Relaxed crystal structures

TlMgBr3 (Pnma), relaxed in r2SCAN+rVV10:
{"group": "Pnma", "cell": {"a": 7.436, "b": 10.523, "c": 7.279}, "sites": [["Mg", "4b", 0, 0, 0.5], ["Tl", "4c", 0.0576, 0.25, 0.9846], ["Br", "4c", 0.499, 0.25, 0.065], ["Br", "8d", 0.2954, 0.0314, 0.7034]]}

TlCaBr3 (R3c), relaxed in r2SCAN+rVV10:
{"group": "R3c", "cell": {"a": 7.87, "c": 19.015}, "sites": [["Ca", "6a", 0, 0, 0.002], ["Tl", "6a", 0, 0, 0.2773], ["Br", "18b", 0.084, 0.3441, 0.0785]]}
